Relaxed structures from a DFT study of Ni substituting for Si at the (111) twin boundary in MnP-type NiSi

They can include metastable forms and reference structures, such as a clean host or a free molecule. Learned potentials proposed many of the starting structures, and made any amorphous part.

A slab (120 Ni and 120 Si atoms), relaxed in r2SCAN with the first 42 atoms held:
240
Lattice="10.3848 6.2326 0 -7.9396 6.2326 0 0 0 37.08" pbc="T T F"
Si -6.46 6.604 17.323
Si -0.352 6.603 17.323
Si 5.756 6.603 17.323
Ni -4.723 5.061 17.432
Ni 1.385 5.062 17.432
Ni 7.494 5.061 17.432
Si -2.501 4.282 17.643
Si 3.607 4.282 17.643
Si 1.776 10.515 17.643
Ni 2.162 2.571 17.686
Si -0.055 3.265 17.675
Ni 0.33 8.804 17.686
Ni 6.438 8.804 17.686
Si -1.886 9.498 17.675
Si 4.222 9.498 17.675
Si -4.05 7.264 17.844
Si 2.059 7.263 17.844
Si 8.167 7.263 17.844
Ni 0.085 1.333 18.978
Ni -0.811 5.036 18.977
Ni 5.298 5.035 18.977
Ni -1.746 7.565 18.978
Ni 4.362 7.565 18.978
Ni 3.466 11.268 18.977
Si -4.04 7.27 20.108
Si 2.068 7.269 20.108
Si 8.176 7.269 20.108
Ni 2.168 2.575 20.275
Si -0.048 3.268 20.272
Si -2.494 4.283 20.309
Si 3.614 4.283 20.309
Ni 0.337 8.808 20.275
Ni 6.445 8.808 20.275
Si -1.879 9.5 20.272
Si 4.229 9.5 20.272
Si 1.783 10.516 20.309
Ni -4.713 5.064 20.511
Ni 1.395 5.064 20.511
Ni 7.504 5.064 20.511
Si -6.449 6.605 20.629
Si -0.341 6.605 20.629
Si 5.767 6.605 20.629
Ni -0.962 1.001 6.497
Ni -2.794 7.234 6.497
Ni 3.315 7.234 6.497
Ni -1.704 4.901 6.86
Ni 4.404 4.901 6.86
Ni 2.573 11.133 6.86
Si -5.633 5.256 7.184
Si 0.475 5.256 7.184
Si 6.583 5.255 7.184
Si 0.714 1.934 7.528
Si -1.794 2.804 7.472
Si 4.314 2.804 7.472
Si -1.117 8.167 7.528
Si 4.991 8.167 7.528
Si 2.482 9.037 7.472
Ni -3.954 3.651 7.609
Ni 2.154 3.651 7.609
Ni 0.323 9.883 7.609
Ni -5.077 7.371 7.868
Ni 1.031 7.371 7.868
Ni 7.139 7.371 7.868
Si -3.358 5.819 8.052
Si 2.75 5.819 8.052
Si 8.858 5.819 8.052
Ni -7.155 6.218 8.805
Ni -1.047 6.218 8.805
Ni 5.061 6.218 8.805
Ni -0.142 3.714 8.914
Ni 5.966 3.714 8.914
Ni 4.134 9.947 8.914
Si -4.021 4.028 9.793
Si 2.087 4.028 9.793
Si 0.256 10.261 9.793
Ni -2.259 2.538 9.916
Ni 3.849 2.538 9.916
Ni 2.018 8.771 9.916
Si 0 1.759 10.108
Si -5.48 6.991 10.109
Si 0.628 6.991 10.109
Si 6.736 6.991 10.109
Si -1.832 7.992 10.109
Si 4.277 7.992 10.109
Ni -3.241 6.221 10.315
Ni 2.868 6.221 10.314
Ni 8.976 6.221 10.314
Si -1.517 4.674 10.48
Si 4.591 4.674 10.48
Si 2.76 10.907 10.481
Ni -5.394 4.997 11.281
Ni 0.714 4.997 11.281
Ni 6.822 4.997 11.281
Ni 1.689 2.502 11.529
Ni -0.142 8.735 11.529
Ni 5.966 8.735 11.529
Si -2.161 2.816 12.206
Si 3.947 2.816 12.206
Si 2.115 9.048 12.206
Ni -0.446 1.294 12.439
Ni -2.277 7.526 12.439
Ni 3.831 7.526 12.439
Si -3.677 5.76 12.604
Si 2.431 5.76 12.603
Si 8.54 5.76 12.603
Si -6.138 6.749 12.669
Si -0.03 6.749 12.669
Si 6.078 6.749 12.669
Ni -1.429 4.985 12.79
Ni 4.679 4.985 12.79
Ni 2.848 11.217 12.79
Si 0.279 3.454 13.023
Si -1.552 9.687 13.023
Si 4.556 9.687 13.023
Ni -3.562 3.76 13.736
Ni 2.547 3.76 13.736
Ni 0.715 9.992 13.736
Ni -4.411 7.508 13.989
Ni 1.697 7.508 13.989
Ni 7.805 7.508 13.989
Si -0.323 1.558 14.73
Si -2.155 7.791 14.73
Si 3.953 7.79 14.73
Ni -6.545 6.265 14.98
Ni -0.437 6.266 14.98
Ni 5.671 6.265 14.98
Si -1.846 4.519 15.084
Si 4.262 4.519 15.084
Si 2.431 10.752 15.084
Si -4.31 5.505 15.171
Si 1.797 5.505 15.17
Si 7.906 5.505 15.171
Ni 0.403 3.723 15.306
Ni -1.428 9.955 15.307
Ni 4.68 9.955 15.307
Si 2.115 2.202 15.479
Si 0.284 8.435 15.48
Si 6.392 8.434 15.48
Ni -1.718 2.548 16.22
Ni -3.549 8.781 16.219
Ni 2.559 8.78 16.219
Ni -2.574 6.267 16.495
Ni 3.534 6.267 16.494
Ni 9.643 6.267 16.495
Ni 3.551 6.269 21.449
Ni -2.561 6.271 21.452
Ni 9.653 6.268 21.457
Ni -1.709 2.551 21.734
Ni -3.538 8.783 21.739
Ni 2.57 8.782 21.734
Si 2.128 2.195 22.477
Si 0.3 8.435 22.477
Si 6.403 8.433 22.474
Ni 0.421 3.719 22.622
Ni -1.412 9.951 22.64
Ni 4.694 9.955 22.636
Si -4.301 5.511 22.774
Si 1.814 5.502 22.771
Si 7.917 5.501 22.777
Si -1.828 4.526 22.866
Si 4.281 4.523 22.87
Si 2.44 10.752 22.874
Ni -6.537 6.262 22.981
Ni -0.421 6.268 22.973
Ni 5.682 6.267 22.978
Si -0.313 1.56 23.224
Si -2.143 7.79 23.225
Si 3.968 7.793 23.215
Ni -4.404 7.504 23.974
Ni 1.718 7.505 23.957
Ni 7.82 7.504 23.951
Ni -3.553 3.768 24.202
Ni 2.566 3.762 24.202
Ni 0.722 9.995 24.221
Si 0.296 3.456 24.903
Si -1.536 9.69 24.934
Si 4.571 9.682 24.924
Ni -1.415 5.001 25.165
Ni 4.686 4.992 25.176
Ni 2.847 11.203 25.183
Si 2.445 5.758 25.347
Si -6.122 6.713 25.288
Si 6.109 6.741 25.291
Si -0.015 6.773 25.275
Si -3.661 5.757 25.358
Si 8.555 5.767 25.359
Ni -0.425 1.306 25.529
Ni -2.258 7.523 25.516
Ni 3.853 7.515 25.509
Si -2.133 2.834 25.685
Si 3.972 2.822 25.734
Si 2.122 9.031 25.731
Ni 1.723 2.479 26.376
Ni 6.002 8.739 26.417
Ni -0.131 8.744 26.45
Ni 0.718 5.007 26.631
Ni -5.365 4.963 26.675
Ni 6.85 4.989 26.697
Si -1.506 4.709 27.486
Si 4.605 4.657 27.467
Si 2.783 10.881 27.482
Ni -3.232 6.213 27.648
Ni 9.04 6.207 27.634
Ni 2.881 6.192 27.659
Si -5.496 6.959 27.842
Si 0.599 6.967 27.85
Si 6.805 6.989 27.842
Si 4.327 7.952 27.801
Si 0.09 1.749 27.911
Ni -2.171 2.496 27.922
Si -1.81 7.966 27.857
Ni 3.865 2.487 28.009
Ni 2.048 8.693 28.01
Si 1.98 3.943 28.112
Si -3.947 4.021 28.192
Si 0.326 10.285 28.208
Ni -0.139 3.742 29.013
Ni 6.004 3.733 28.977
Ni 4.158 9.908 28.974
Ni -7.173 6.157 29.158
Ni 5.156 6.192 29.171
Ni -1.058 6.211 29.265
Ni 3.475 4.489 29.621
Si -3.217 5.815 30.019
Si 9.058 5.919 30.032
Si 3.046 6.653 30.076
Ni -5.035 7.311 30.057
Ni 7.217 7.448 30.084
Si -1.934 3.102 30.197
Ni 0.978 7.434 30.151
Si 2.416 9.211 30.334
Ni -4.066 3.68 30.4
Si -1.196 8.193 30.418
Si 4.951 8.174 30.35
Si -3.5 8.837 30.427
Ni 0.289 9.901 30.387
Si 1.741 3.026 30.478
Si 0.96 5.208 30.465
Si -5.651 5.264 30.59
Si 6.749 5.307 30.61

A slab (121 Ni and 119 Si atoms), relaxed in r2SCAN with the first 42 atoms held:
240
Lattice="10.3848 6.2326 0 -7.9396 6.2326 0 0 0 37.08" pbc="T T F"
Si -6.46 6.604 17.323
Si -0.352 6.603 17.323
Si 5.756 6.603 17.323
Ni -4.723 5.061 17.432
Ni 1.385 5.062 17.432
Ni 7.494 5.061 17.432
Si -2.501 4.282 17.643
Si 3.607 4.282 17.643
Si 1.776 10.515 17.643
Ni 2.162 2.571 17.686
Si -0.055 3.265 17.675
Ni 0.33 8.804 17.686
Ni 6.438 8.804 17.686
Si -1.886 9.498 17.675
Si 4.222 9.498 17.675
Si -4.05 7.264 17.844
Si 2.059 7.263 17.844
Si 8.167 7.263 17.844
Ni 0.085 1.333 18.978
Ni -0.811 5.036 18.977
Ni 5.298 5.035 18.977
Ni -1.746 7.565 18.978
Ni 4.362 7.565 18.978
Ni 3.466 11.268 18.977
Si -4.04 7.27 20.108
Si 2.068 7.269 20.108
Si 8.176 7.269 20.108
Ni 2.168 2.575 20.275
Si -0.048 3.268 20.272
Si -2.494 4.283 20.309
Si 3.614 4.283 20.309
Ni 0.337 8.808 20.275
Ni 6.445 8.808 20.275
Si -1.879 9.5 20.272
Si 4.229 9.5 20.272
Si 1.783 10.516 20.309
Ni -4.713 5.064 20.511
Ni 1.395 5.064 20.511
Ni 7.504 5.064 20.511
Si -6.449 6.605 20.629
Si -0.341 6.605 20.629
Si 5.767 6.605 20.629
Ni -0.96 1.001 6.497
Ni -2.791 7.234 6.497
Ni 3.317 7.234 6.498
Ni -1.702 4.9 6.86
Ni 4.407 4.9 6.86
Ni 2.575 11.133 6.86
Si -5.631 5.255 7.184
Si 0.478 5.255 7.184
Si 6.586 5.255 7.184
Si 0.716 1.934 7.528
Si -1.792 2.804 7.473
Si 4.316 2.804 7.473
Si -1.115 8.167 7.528
Si 4.993 8.167 7.529
Si 2.485 9.036 7.472
Ni -3.952 3.65 7.609
Ni 2.156 3.65 7.609
Ni 0.325 9.883 7.609
Ni -5.074 7.371 7.868
Ni 1.034 7.371 7.868
Ni 7.142 7.371 7.868
Si -3.356 5.818 8.052
Si 2.752 5.818 8.052
Si 8.86 5.818 8.052
Ni -7.153 6.218 8.806
Ni -1.045 6.218 8.805
Ni 5.063 6.218 8.805
Ni -0.14 3.713 8.914
Ni 5.968 3.713 8.914
Ni 4.137 9.946 8.914
Si -4.019 4.028 9.793
Si 2.09 4.028 9.793
Si 0.258 10.261 9.793
Ni -2.257 2.537 9.916
Ni 3.851 2.537 9.916
Ni 2.02 8.77 9.916
Si 0.002 1.759 10.108
Si -5.478 6.991 10.109
Si 0.63 6.99 10.109
Si 6.738 6.99 10.109
Si -1.83 7.991 10.108
Si 4.279 7.991 10.109
Ni -3.239 6.221 10.314
Ni 2.87 6.221 10.314
Ni 8.978 6.221 10.314
Si -1.515 4.674 10.48
Si 4.593 4.674 10.48
Si 2.762 10.906 10.481
Ni -5.392 4.996 11.28
Ni 0.716 4.996 11.281
Ni 6.824 4.996 11.281
Ni 1.691 2.502 11.529
Ni -0.141 8.734 11.529
Ni 5.968 8.734 11.529
Si -2.16 2.816 12.207
Si 3.949 2.815 12.206
Si 2.117 9.048 12.206
Ni -0.445 1.293 12.439
Ni -2.276 7.526 12.439
Ni 3.832 7.526 12.439
Si -3.675 5.759 12.603
Si 2.433 5.76 12.603
Si 8.541 5.759 12.604
Si -6.137 6.749 12.669
Si -0.028 6.749 12.669
Si 6.08 6.749 12.669
Ni -1.428 4.984 12.79
Ni 4.68 4.984 12.79
Ni 2.849 11.217 12.79
Si 0.281 3.454 13.023
Si -1.551 9.686 13.023
Si 4.558 9.686 13.023
Ni -3.56 3.759 13.736
Ni 2.548 3.759 13.736
Ni 0.716 9.992 13.736
Ni -4.41 7.508 13.989
Ni 1.698 7.508 13.989
Ni 7.806 7.508 13.99
Si -0.322 1.558 14.73
Si -2.154 7.79 14.73
Si 3.954 7.79 14.73
Ni -6.544 6.265 14.98
Ni -0.436 6.265 14.98
Ni 5.672 6.265 14.98
Si -1.845 4.519 15.085
Si 4.264 4.519 15.084
Si 2.432 10.751 15.084
Si -4.31 5.505 15.171
Si 1.799 5.504 15.171
Si 7.906 5.504 15.171
Ni 0.404 3.722 15.306
Ni -1.428 9.954 15.307
Ni 4.681 9.955 15.307
Si 2.116 2.202 15.479
Si 0.284 8.434 15.48
Si 6.392 8.434 15.48
Ni -1.717 2.548 16.219
Ni -3.549 8.78 16.219
Ni 2.56 8.78 16.219
Ni -2.573 6.267 16.495
Ni 3.535 6.267 16.494
Ni 9.643 6.267 16.494
Ni -2.559 6.271 21.448
Ni 3.543 6.27 21.459
Ni 9.655 6.27 21.454
Ni -1.706 2.552 21.736
Ni -3.537 8.781 21.735
Ni 2.57 8.783 21.735
Si 2.128 2.198 22.478
Si 0.294 8.431 22.476
Si 6.405 8.424 22.474
Ni 0.418 3.72 22.639
Ni -1.416 9.953 22.645
Ni 4.698 9.95 22.631
Si -4.299 5.507 22.771
Si 1.808 5.501 22.777
Si 7.919 5.503 22.773
Si -1.829 4.527 22.869
Si 4.273 4.521 22.862
Si 2.448 10.755 22.87
Ni -6.532 6.265 22.977
Ni -0.424 6.267 22.982
Ni 5.686 6.261 22.972
Si -0.309 1.56 23.221
Si -2.144 7.788 23.221
Si 3.968 7.791 23.222
Ni -4.403 7.5 23.97
Ni 1.714 7.498 23.954
Ni 7.821 7.501 23.96
Ni -3.552 3.763 24.197
Ni 2.557 3.761 24.212
Ni 0.726 9.994 24.206
Si 0.301 3.466 24.935
Si -1.523 9.678 24.937
Si 4.575 9.689 24.919
Ni 4.705 4.976 25.146
Ni -1.415 5.005 25.171
Ni 2.857 11.22 25.175
Si -3.669 5.751 25.346
Si -6.123 6.741 25.297
Si 0.007 6.746 25.304
Si 6.096 6.742 25.281
Si 2.458 5.753 25.372
Si 8.548 5.753 25.358
Ni -0.431 1.289 25.51
Ni -2.254 7.52 25.512
Ni 3.845 7.523 25.515
Si -2.134 2.835 25.697
Si 3.962 2.813 25.722
Si 2.129 9.047 25.698
Ni 1.708 2.495 26.435
Ni 5.992 8.738 26.419
Ni -0.131 8.723 26.451
Ni -5.375 4.963 26.687
Ni 0.752 4.998 26.69
Ni 6.84 4.991 26.691
Si 4.565 4.674 27.446
Si -1.487 4.7 27.484
Si 2.775 10.906 27.49
Ni -3.227 6.198 27.605
Ni 8.994 6.194 27.644
Ni 2.846 6.213 27.679
Si 0.041 1.7 27.821
Si 6.777 6.997 27.846
Si -1.825 7.981 27.834
Si 4.322 7.967 27.796
Ni -2.202 2.521 27.938
Si -5.476 6.942 27.88
Ni 2.026 8.729 27.924
Ni 3.859 2.498 27.986
Si 0.621 6.942 27.967
Si -3.969 4.032 28.191
Si 2.178 4.052 28.185
Si 0.284 10.245 28.216
Ni -0.028 3.702 28.874
Ni 5.94 3.726 28.965
Ni 5.116 6.168 29.104
Ni 4.115 9.934 29.053
Ni -1.157 6.262 29.214
Ni -7.208 6.177 29.259
Ni 3.257 7.64 29.805
Si -3.251 5.917 29.986
Si 8.979 5.865 30.021
Ni 7.34 7.501 30.034
Si 2.193 5.749 30.145
Ni -5.108 7.342 30.103
Ni 0.831 7.566 30.149
Si -1.715 3.113 30.23
Si 2.149 9.486 30.24
Si 0.608 1.976 30.332
Ni 2.209 3.547 30.322
Si 4.293 2.791 30.395
Ni -3.902 3.662 30.379
Si -1.344 8.196 30.435
Ni 0.066 10 30.435
Si 5.227 8.062 30.53
Si -5.522 5.217 30.629
Si 6.58 5.428 30.609
